Relaxed structures: P41212 TeO2(110) on R-3m Bi2Te3(0001)

2 cells of TeO2(110) on 6 of Bi2Te3(0001), with [001] along [10-10]; the film is strained by +0.1% and −2.4% in the plane and −0.5% along its normal. The learned potential PET-MAD placed the film on the substrate, for up to three pairs of terminations. DFT then relaxed up to 6 Å on each side of the interface, with the rest of the substrate held and the rest of the film rigid, and the same atoms of each slab alone.

The interface (36 Bi, 96 O and 102 Te atoms), relaxed in r2SCAN+rVV10:
234
Lattice="0 7.6092 0 -13.1796 0 0 0 0 67.2" pbc="T T F"
Te -13.172 0.005 7.477
Te -8.779 0.005 7.477
Te -4.386 0.005 7.477
Te -10.976 3.81 7.477
Te -6.583 3.81 7.477
Te -2.189 3.81 7.477
Bi -10.976 1.273 9.184
Bi -6.583 1.273 9.184
Bi -2.19 1.273 9.184
Bi -13.173 5.078 9.184
Bi -8.78 5.078 9.184
Bi -4.386 5.078 9.184
Te -13.176 2.54 11.248
Te -8.783 2.54 11.248
Te -4.39 2.54 11.248
Te -10.979 6.345 11.248
Te -6.586 6.345 11.248
Te -2.193 6.345 11.248
Bi -8.786 0 13.284
Bi -4.393 0 13.284
Bi 0 0 13.284
Bi -10.983 3.805 13.284
Bi -6.59 3.805 13.284
Bi -2.197 3.805 13.284
Te -10.983 1.268 15.003
Te -6.59 1.268 15.003
Te -2.197 1.268 15.003
Te -8.786 5.073 15.003
Te -4.393 5.073 15.003
Te 0 5.073 15.003
Te -8.786 2.536 18.016
Te -4.393 2.536 18.016
Te 0 2.536 18.016
Te -10.983 6.341 18.016
Te -6.59 6.341 18.016
Te -2.197 6.341 18.016
Bi -8.786 0 19.735
Bi -4.393 0 19.735
Bi 0 0 19.735
Bi -10.983 3.805 19.735
Bi -6.59 3.805 19.735
Bi -2.197 3.805 19.735
Te -10.983 1.268 21.773
Te -6.59 1.268 21.773
Te -2.197 1.268 21.773
Te -8.786 5.073 21.773
Te -4.393 5.073 21.773
Te 0 5.073 21.773
Bi -8.786 2.536 23.811
Bi -4.393 2.536 23.811
Bi 0 2.536 23.811
Bi -10.983 6.341 23.811
Bi -6.59 6.341 23.811
Bi -2.197 6.341 23.811
Te -8.786 0 25.53
Te -4.393 0 25.53
Te 0 0 25.53
Te -10.983 3.805 25.53
Te -6.59 3.805 25.53
Te -2.197 3.805 25.53
Te -10.983 1.268 28.543
Te -6.59 1.268 28.543
Te -2.197 1.268 28.543
Te -8.786 5.073 28.543
Te -4.393 5.073 28.543
Te 0 5.073 28.543
Bi -8.786 2.536 30.262
Bi -4.393 2.536 30.262
Bi 0 2.536 30.262
Bi -10.983 6.341 30.262
Bi -6.59 6.341 30.262
Bi -2.197 6.341 30.262
Te -8.769 0.002 32.307
Te -0.022 0.004 32.28
Te -10.986 3.808 32.297
Te -6.575 3.795 32.308
Te -2.206 3.801 32.304
Te -4.385 7.604 32.315
Bi -11.008 1.234 34.283
Bi -8.778 5.079 34.317
Bi -0.018 5.08 34.338
Bi -6.561 1.234 34.361
Bi -2.197 1.268 34.365
Bi -4.379 5.098 34.385
Te -8.82 2.503 35.952
Te -13.152 2.561 36.013
Te -10.979 6.313 36.027
Te -4.379 2.546 36.074
Te -6.6 6.317 36.089
Te -2.185 6.346 36.1
O -6.935 1.565 38.812
O -0.378 1.07 38.997
Te -11.482 0.653 39.361
Te -5.017 0.711 39.364
Te -1.845 2.139 39.357
Te -8.474 2.393 39.44
O -2.925 0.616 39.584
O -9.389 0.754 39.611
O -11.797 6.807 40.45
O -11.503 2.147 40.478
O -4.838 2.213 40.463
O -5.484 6.972 40.538
O -1.431 2.612 41.149
O -7.931 2.634 41.247
O -8.779 5.509 41.215
O -2.189 5.544 41.197
O -12.858 4.633 41.892
O -6.285 4.662 41.95
O -10.305 3.654 42.31
O -3.726 3.703 42.345
Te -1.718 4.244 42.363
Te -8.304 4.253 42.432
Te -11.672 5.982 42.452
Te -5.117 6.029 42.495
Te -11.522 2.255 42.601
Te -4.925 2.279 42.586
Te -8.303 0.205 42.675
Te -1.714 0.193 42.66
O -10.368 0.767 42.724
O -3.781 0.785 42.729
O -12.914 7.324 42.976
O -6.342 7.342 43.112
O -8.01 1.621 43.895
O -1.388 1.594 43.89
O -8.796 6.427 43.882
O -2.185 6.41 43.869
O -12.002 5.346 44.489
O -5.397 5.363 44.499
O -11.155 2.535 44.648
O -4.577 2.541 44.643
O -7.02 3.498 45.489
O -0.43 3.498 45.489
O -9.574 4.527 45.502
O -2.984 4.527 45.502
Te -11.594 4.012 45.765
Te -5.004 4.012 45.765
Te -8.231 2.106 45.908
Te -1.641 2.106 45.908
Te -8.361 5.918 45.914
Te -1.771 5.918 45.914
Te -11.586 0.207 46.059
Te -4.997 0.207 46.059
O -7.013 0.72 46.322
O -0.424 0.72 46.322
O -9.574 7.304 46.343
O -2.985 7.304 46.343
O -11.142 1.614 47.247
O -4.552 1.614 47.247
O -12.033 6.415 47.248
O -5.443 6.415 47.248
O -7.862 2.61 47.933
O -1.272 2.61 47.933
O -8.728 5.419 47.936
O -2.138 5.419 47.936
O -10.315 3.498 48.849
O -3.725 3.498 48.849
O -12.869 4.527 48.863
O -6.279 4.527 48.863
Te -8.299 4.012 49.126
Te -1.709 4.012 49.126
Te -11.526 2.106 49.268
Te -4.936 2.106 49.268
Te -11.656 5.918 49.274
Te -5.066 5.918 49.274
Te -8.291 0.207 49.42
Te -1.702 0.207 49.42
O -10.308 0.72 49.682
O -3.719 0.72 49.682
O -12.869 7.304 49.703
O -6.279 7.304 49.703
O -7.847 1.614 50.607
O -1.257 1.614 50.607
O -8.738 6.415 50.609
O -2.148 6.415 50.609
O -11.157 2.61 51.294
O -4.567 2.61 51.294
O -12.023 5.419 51.296
O -5.433 5.419 51.296
O -7.02 3.498 52.209
O -0.43 3.498 52.209
O -9.574 4.527 52.223
O -2.984 4.527 52.223
Te -11.594 4.012 52.486
Te -5.004 4.012 52.486
Te -8.231 2.106 52.628
Te -1.641 2.106 52.628
Te -8.361 5.918 52.634
Te -1.771 5.918 52.634
Te -11.586 0.207 52.78
Te -4.997 0.207 52.78
O -7.013 0.72 53.042
O -0.424 0.72 53.042
O -9.574 7.304 53.064
O -2.985 7.304 53.064
O -12.024 6.34 53.907
O -5.434 6.34 53.907
O -11.179 1.551 54.052
O -4.59 1.551 54.052
O -7.79 2.607 54.659
O -1.201 2.607 54.659
O -8.584 5.419 54.651
O -1.994 5.419 54.651
O -10.247 3.526 55.45
O -3.657 3.526 55.45
O -12.804 4.576 55.824
O -6.214 4.576 55.824
Te -8.285 3.996 55.882
Te -1.695 3.996 55.882
Te -11.65 6.07 55.971
Te -5.061 6.07 55.971
Te -8.275 0.446 56.149
Te -1.686 0.446 56.149
Te -11.488 2.209 56.07
Te -4.898 2.209 56.07
O -12.852 7.494 56.245
O -6.262 7.494 56.245
O -10.296 0.851 56.619
O -3.706 0.851 56.619
O -7.791 1.773 57.301
O -1.201 1.773 57.301
O -8.634 6.454 57.389
O -2.044 6.454 57.389
O -11.152 3.121 58.029
O -4.562 3.121 58.029
O -11.712 5.994 58.1
O -5.122 5.994 58.1
O -7.164 4.458 58.91
O -0.575 4.458 58.91
Te -11.634 4.476 59.202
Te -5.044 4.476 59.202
Te -8.136 6.058 59.188
Te -1.546 6.058 59.188
O -9.669 5.152 59.749
O -3.079 5.152 59.749

The strained slab of P41212 TeO2(110) alone (96 O and 48 Te atoms), relaxed in r2SCAN+rVV10:
144
Lattice="0 7.6092 0 -13.1796 0 0 0 0 34.56" pbc="T T F"
O -6.915 1.41 6.838
O -0.325 1.41 6.838
Te -11.532 0.711 7.364
Te -4.942 0.711 7.364
Te -8.449 2.297 7.372
Te -1.859 2.297 7.372
O -9.422 0.709 7.611
O -2.832 0.709 7.611
O -11.446 2.209 8.473
O -4.856 2.208 8.473
O -11.96 6.937 8.505
O -5.37 6.937 8.505
O -7.977 2.677 9.171
O -1.387 2.677 9.17
O -8.784 5.576 9.215
O -2.195 5.576 9.216
O -12.869 4.687 9.931
O -6.279 4.687 9.931
O -10.313 3.716 10.333
O -3.724 3.716 10.332
Te -8.309 4.287 10.394
Te -1.719 4.287 10.394
Te -11.69 6.04 10.489
Te -5.1 6.041 10.489
Te -11.515 2.299 10.598
Te -4.926 2.299 10.597
Te -8.301 0.234 10.677
Te -1.711 0.234 10.677
O -10.367 0.808 10.736
O -3.777 0.809 10.736
O -12.922 7.367 11.065
O -6.332 7.367 11.065
O -7.993 1.647 11.897
O -1.404 1.647 11.897
O -8.785 6.453 11.884
O -2.195 6.453 11.884
O -11.992 5.389 12.502
O -5.402 5.389 12.502
O -11.16 2.573 12.65
O -4.571 2.573 12.649
O -7.017 3.532 13.496
O -0.427 3.532 13.496
O -9.571 4.561 13.509
O -2.981 4.561 13.509
Te -11.591 4.046 13.773
Te -5.001 4.046 13.773
Te -8.229 2.14 13.915
Te -1.639 2.14 13.915
Te -8.358 5.952 13.921
Te -1.769 5.952 13.921
Te -11.584 0.241 14.066
Te -4.994 0.241 14.066
O -7.011 0.754 14.329
O -0.421 0.754 14.329
O -9.572 7.339 14.35
O -2.982 7.339 14.35
O -11.139 1.648 15.254
O -4.549 1.648 15.254
O -12.03 6.449 15.255
O -5.44 6.449 15.255
O -7.859 2.644 15.941
O -1.269 2.644 15.941
O -8.725 5.453 15.943
O -2.135 5.453 15.943
O -10.312 3.532 16.856
O -3.722 3.532 16.856
O -12.866 4.561 16.87
O -6.276 4.561 16.87
Te -8.296 4.046 17.133
Te -1.706 4.046 17.133
Te -11.523 2.14 17.275
Te -4.934 2.14 17.275
Te -11.653 5.952 17.281
Te -5.064 5.952 17.281
Te -8.289 0.241 17.427
Te -1.699 0.241 17.427
O -10.306 0.754 17.689
O -3.716 0.754 17.689
O -12.866 7.339 17.71
O -6.277 7.339 17.71
O -7.844 1.648 18.614
O -1.254 1.648 18.614
O -8.735 6.449 18.616
O -2.145 6.449 18.616
O -11.154 2.644 19.301
O -4.564 2.644 19.301
O -12.02 5.453 19.303
O -5.43 5.453 19.303
O -7.017 3.532 20.216
O -0.427 3.532 20.216
O -9.571 4.561 20.23
O -2.981 4.561 20.23
Te -11.591 4.046 20.493
Te -5.001 4.046 20.493
Te -8.229 2.14 20.635
Te -1.639 2.14 20.635
Te -8.358 5.952 20.641
Te -1.769 5.952 20.641
Te -11.584 0.241 20.787
Te -4.994 0.241 20.787
O -7.011 0.754 21.049
O -0.421 0.754 21.049
O -9.572 7.339 21.071
O -2.982 7.339 21.071
O -12.021 6.374 21.914
O -5.431 6.374 21.914
O -11.177 1.585 22.059
O -4.587 1.585 22.059
O -7.787 2.642 22.666
O -1.198 2.642 22.666
O -8.581 5.453 22.658
O -1.991 5.453 22.658
O -10.244 3.56 23.458
O -3.655 3.56 23.458
O -12.801 4.61 23.831
O -6.212 4.61 23.831
Te -8.282 4.03 23.889
Te -1.692 4.03 23.889
Te -11.648 6.104 23.978
Te -5.058 6.104 23.978
Te -11.485 2.244 24.077
Te -4.896 2.244 24.077
Te -8.273 0.48 24.156
Te -1.683 0.48 24.156
O -12.849 7.528 24.252
O -6.259 7.528 24.252
O -10.293 0.885 24.626
O -3.703 0.885 24.626
O -7.788 1.808 25.309
O -1.198 1.808 25.309
O -8.631 6.488 25.396
O -2.041 6.488 25.396
O -11.149 3.155 26.036
O -4.56 3.155 26.036
O -11.71 6.028 26.108
O -5.12 6.028 26.108
O -7.162 4.492 26.917
O -0.572 4.492 26.917
Te -11.631 4.51 27.209
Te -5.041 4.51 27.209
Te -8.133 6.092 27.195
Te -1.544 6.092 27.195
O -9.666 5.186 27.756
O -3.076 5.186 27.756

The interface (36 Bi, 96 O and 102 Te atoms), relaxed in r2SCAN+rVV10:
234
Lattice="0 7.6092 0 -13.1796 0 0 0 0 67.2" pbc="T T F"
Te -13.172 0.005 7.354
Te -8.779 0.005 7.354
Te -4.386 0.005 7.354
Te -10.976 3.81 7.354
Te -6.583 3.81 7.354
Te -2.189 3.81 7.354
Bi -10.976 1.273 9.061
Bi -6.583 1.273 9.061
Bi -2.19 1.273 9.061
Bi -13.173 5.078 9.061
Bi -8.78 5.078 9.061
Bi -4.386 5.078 9.061
Te -13.176 2.54 11.125
Te -8.783 2.54 11.125
Te -4.39 2.54 11.125
Te -10.979 6.345 11.125
Te -6.586 6.345 11.125
Te -2.193 6.345 11.125
Bi -8.786 0 13.161
Bi -4.393 0 13.161
Bi 0 0 13.161
Bi -10.983 3.805 13.161
Bi -6.59 3.805 13.161
Bi -2.197 3.805 13.161
Te -10.983 1.268 14.88
Te -6.59 1.268 14.88
Te -2.197 1.268 14.88
Te -8.786 5.073 14.88
Te -4.393 5.073 14.88
Te 0 5.073 14.88
Te -8.786 2.536 17.893
Te -4.393 2.536 17.893
Te 0 2.536 17.893
Te -10.983 6.341 17.893
Te -6.59 6.341 17.893
Te -2.197 6.341 17.893
Bi -8.786 0 19.612
Bi -4.393 0 19.612
Bi 0 0 19.612
Bi -10.983 3.805 19.612
Bi -6.59 3.805 19.612
Bi -2.197 3.805 19.612
Te -10.983 1.268 21.65
Te -6.59 1.268 21.65
Te -2.197 1.268 21.65
Te -8.786 5.073 21.65
Te -4.393 5.073 21.65
Te 0 5.073 21.65
Bi -8.786 2.536 23.689
Bi -4.393 2.536 23.689
Bi 0 2.536 23.689
Bi -10.983 6.341 23.689
Bi -6.59 6.341 23.689
Bi -2.197 6.341 23.689
Te -8.786 0 25.407
Te -4.393 0 25.407
Te 0 0 25.407
Te -10.983 3.805 25.407
Te -6.59 3.805 25.407
Te -2.197 3.805 25.407
Te -10.983 1.268 28.42
Te -6.59 1.268 28.42
Te -2.197 1.268 28.42
Te -8.786 5.073 28.42
Te -4.393 5.073 28.42
Te 0 5.073 28.42
Bi -8.786 2.536 30.139
Bi -4.393 2.536 30.139
Bi 0 2.536 30.139
Bi -10.983 6.341 30.139
Bi -6.59 6.341 30.139
Bi -2.197 6.341 30.139
Te -10.987 3.81 32.181
Te -6.598 3.802 32.181
Te -2.187 3.799 32.196
Te -13.165 7.591 32.196
Te -8.814 7.597 32.153
Te -4.378 7.586 32.163
Bi -6.64 1.23 34.183
Bi -2.182 1.168 34.192
Bi -13.164 5.067 34.245
Bi -8.804 5.096 34.246
Bi -4.402 5.058 34.215
Bi -10.979 1.22 34.255
Te -4.428 2.459 35.819
Te -0.014 2.492 35.92
Te -8.751 2.552 35.897
Te -10.973 6.342 35.995
Te -6.595 6.321 35.954
Te -2.212 6.284 35.957
O -10.252 4.102 38.183
O -3.103 4.147 38.512
Te -4.592 3.375 39.146
Te -8.716 0.952 39.185
Te -2.058 0.986 39.188
Te -11.476 3.226 39.163
O -10.602 1.46 39.291
O -3.925 1.525 39.36
O -7.921 2.264 40.207
O -1.217 2.204 40.294
O -8.744 7.109 40.333
O -2.123 7.102 40.271
O -4.378 3.526 41.049
O -10.929 3.575 40.971
O -5.268 6.337 41.057
O -11.862 6.371 41.091
O -6.898 4.275 41.751
O -0.29 4.259 41.759
Te -11.527 4.998 42.235
Te -4.954 5 42.249
O -9.467 5.284 42.182
O -2.889 5.283 42.15
Te -1.482 2.946 42.364
Te -8.092 2.969 42.351
Te -8.303 6.738 42.369
Te -1.716 6.723 42.35
Te -11.494 1.017 42.504
Te -4.905 1.024 42.488
O -2.881 0.544 42.742
O -6.929 1.515 42.73
O -9.475 0.547 42.784
O -0.329 1.5 42.801
O -11.08 2.432 43.705
O -4.499 2.427 43.702
O -11.866 7.232 43.725
O -5.281 7.24 43.714
O -7.7 3.504 44.318
O -1.107 3.497 44.334
O -8.502 6.333 44.449
O -1.913 6.323 44.43
O -10.142 4.349 45.307
O -3.552 4.349 45.307
O -12.696 5.378 45.321
O -6.106 5.378 45.321
Te -8.126 4.862 45.584
Te -1.536 4.862 45.584
Te -11.354 2.956 45.726
Te -4.764 2.956 45.726
Te -11.483 6.768 45.732
Te -4.894 6.768 45.732
Te -8.119 1.057 45.878
Te -1.529 1.057 45.878
O -10.136 1.571 46.14
O -3.546 1.571 46.14
O -12.697 0.546 46.161
O -6.107 0.546 46.161
O -7.674 2.464 47.065
O -1.084 2.464 47.065
O -8.565 7.266 47.067
O -1.976 7.266 47.067
O -10.984 3.461 47.752
O -4.394 3.461 47.752
O -11.85 6.269 47.754
O -5.26 6.269 47.754
O -6.847 4.349 48.667
O -0.257 4.349 48.667
O -9.401 5.378 48.681
O -2.811 5.378 48.681
Te -11.421 4.862 48.944
Te -4.831 4.862 48.944
Te -8.059 2.956 49.086
Te -1.469 2.956 49.086
Te -8.188 6.768 49.092
Te -1.599 6.768 49.092
Te -11.414 1.057 49.238
Te -4.824 1.057 49.238
O -9.402 0.546 49.522
O -2.812 0.546 49.522
O -6.841 1.571 49.5
O -0.251 1.571 49.5
O -10.969 2.464 50.426
O -4.379 2.464 50.426
O -11.86 7.266 50.427
O -5.27 7.266 50.427
O -7.689 3.461 51.112
O -1.099 3.461 51.112
O -8.555 6.269 51.114
O -1.965 6.269 51.114
O -10.142 4.349 52.027
O -3.552 4.349 52.027
O -12.696 5.378 52.041
O -6.106 5.378 52.041
Te -8.126 4.862 52.304
Te -1.536 4.862 52.304
Te -11.354 2.956 52.446
Te -4.764 2.956 52.446
Te -11.483 6.768 52.453
Te -4.894 6.768 52.453
Te -8.119 1.057 52.598
Te -1.529 1.057 52.598
O -12.697 0.546 52.882
O -6.107 0.546 52.882
O -10.136 1.571 52.86
O -3.546 1.571 52.86
O -7.734 2.515 53.758
O -1.144 2.515 53.758
O -8.553 7.288 53.835
O -1.963 7.288 53.835
O -10.972 3.408 54.462
O -4.382 3.408 54.462
O -11.756 6.22 54.471
O -5.166 6.22 54.471
O -9.31 5.295 55.376
O -2.72 5.295 55.376
O -6.767 4.339 55.451
O -0.177 4.339 55.451
Te -11.329 4.813 55.694
Te -4.739 4.813 55.694
Te -8.146 6.746 55.82
Te -1.556 6.746 55.82
Te -7.948 2.91 55.85
Te -1.358 2.91 55.85
Te -11.285 1.184 55.95
Te -4.696 1.184 55.95
O -6.76 1.471 56.061
O -0.17 1.471 56.061
O -9.334 0.47 56.404
O -2.744 0.47 56.404
O -10.94 2.571 57.093
O -4.351 2.571 57.093
O -11.852 7.35 57.214
O -5.263 7.35 57.214
O -7.557 3.293 57.926
O -0.967 3.293 57.926
O -8.399 6.044 57.886
O -1.81 6.044 57.886
O -12.272 5.24 58.819
O -5.682 5.24 58.819
Te -7.581 4.806 59.004
Te -0.992 4.806 59.004
Te -11.602 7.092 59.109
Te -5.012 7.092 59.109
O -13.097 0.15 59.858
O -6.507 0.15 59.858

The strained slab of P41212 TeO2(110) alone (96 O and 48 Te atoms), relaxed in r2SCAN+rVV10:
144
Lattice="0 7.6092 0 -13.1796 0 0 0 0 34.56" pbc="T T F"
O -9.823 3.848 6.467
O -3.232 3.85 6.469
Te -11.262 3.185 7.293
Te -4.671 3.186 7.293
Te -8.653 0.961 7.384
Te -2.063 0.961 7.384
O -10.548 1.378 7.613
O -3.958 1.379 7.612
O -7.828 2.203 8.47
O -1.237 2.202 8.47
O -8.635 7.065 8.45
O -2.046 7.064 8.45
O -10.948 3.537 9.149
O -4.359 3.537 9.15
O -11.864 6.342 9.27
O -5.275 6.342 9.27
O -6.883 4.237 9.966
O -0.293 4.237 9.966
O -9.464 5.253 10.315
O -2.874 5.252 10.315
Te -11.526 4.968 10.411
Te -4.937 4.968 10.411
Te -8.289 6.691 10.535
Te -1.7 6.691 10.535
Te -8.076 2.921 10.56
Te -1.485 2.921 10.56
Te -11.496 0.989 10.687
Te -4.907 0.988 10.687
O -9.468 0.508 10.898
O -2.879 0.508 10.898
O -6.923 1.474 10.99
O -0.333 1.474 10.991
O -11.067 2.394 11.896
O -4.478 2.393 11.895
O -11.851 7.2 11.911
O -5.262 7.2 11.911
O -7.698 3.468 12.53
O -1.108 3.468 12.53
O -8.506 6.294 12.617
O -1.916 6.294 12.618
O -10.141 4.324 13.498
O -3.551 4.324 13.498
O -12.695 5.353 13.512
O -6.105 5.353 13.512
Te -8.125 4.837 13.775
Te -1.535 4.837 13.775
Te -11.352 2.932 13.917
Te -4.763 2.932 13.917
Te -11.482 6.743 13.924
Te -4.892 6.743 13.924
Te -8.118 1.032 14.069
Te -1.528 1.032 14.069
O -10.135 1.546 14.331
O -3.545 1.546 14.331
O -12.695 0.521 14.353
O -6.106 0.521 14.353
O -7.673 2.439 15.257
O -1.083 2.439 15.257
O -8.564 7.241 15.258
O -1.974 7.241 15.258
O -10.983 3.436 15.943
O -4.393 3.436 15.943
O -11.849 6.244 15.945
O -5.259 6.244 15.945
O -6.846 4.324 16.859
O -0.256 4.324 16.859
O -9.4 5.353 16.872
O -2.81 5.353 16.872
Te -11.42 4.837 17.136
Te -4.83 4.837 17.136
Te -8.057 2.932 17.278
Te -1.468 2.932 17.278
Te -8.187 6.743 17.284
Te -1.597 6.743 17.284
Te -11.412 1.032 17.429
Te -4.823 1.032 17.429
O -9.4 0.521 17.713
O -2.811 0.521 17.713
O -6.84 1.546 17.691
O -0.25 1.546 17.691
O -10.968 2.439 18.617
O -4.378 2.439 18.617
O -11.859 7.241 18.618
O -5.269 7.241 18.618
O -7.688 3.436 19.303
O -1.098 3.436 19.303
O -8.554 6.244 19.306
O -1.964 6.244 19.306
O -10.141 4.324 20.219
O -3.551 4.324 20.219
O -12.695 5.353 20.233
O -6.105 5.353 20.233
Te -8.125 4.837 20.496
Te -1.535 4.837 20.496
Te -11.352 2.932 20.638
Te -4.763 2.932 20.638
Te -11.482 6.743 20.644
Te -4.892 6.743 20.644
Te -8.118 1.032 20.79
Te -1.528 1.032 20.79
O -12.695 0.521 21.073
O -6.106 0.521 21.073
O -10.135 1.546 21.052
O -3.545 1.546 21.052
O -7.733 2.49 21.949
O -1.143 2.49 21.949
O -8.552 7.263 22.026
O -1.962 7.263 22.026
O -10.97 3.383 22.654
O -4.381 3.383 22.654
O -11.755 6.195 22.663
O -5.165 6.195 22.663
O -6.765 4.314 23.642
O -0.176 4.314 23.642
O -9.309 5.27 23.567
O -2.719 5.27 23.567
Te -11.328 4.788 23.886
Te -4.738 4.788 23.886
Te -7.947 2.885 24.042
Te -1.357 2.885 24.042
Te -8.145 6.721 24.011
Te -1.555 6.721 24.011
Te -11.284 1.16 24.142
Te -4.694 1.16 24.142
O -6.759 1.446 24.253
O -0.169 1.446 24.253
O -9.333 0.445 24.595
O -2.743 0.445 24.595
O -10.939 2.546 25.285
O -4.349 2.546 25.285
O -11.851 7.326 25.406
O -5.261 7.326 25.406
O -7.555 3.268 26.118
O -0.966 3.268 26.118
O -8.398 6.019 26.077
O -1.808 6.019 26.077
O -12.271 5.215 27.01
O -5.681 5.215 27.01
Te -7.58 4.781 27.196
Te -0.99 4.781 27.196
Te -11.601 7.067 27.301
Te -5.011 7.067 27.301
O -13.096 0.125 28.049
O -6.506 0.125 28.049
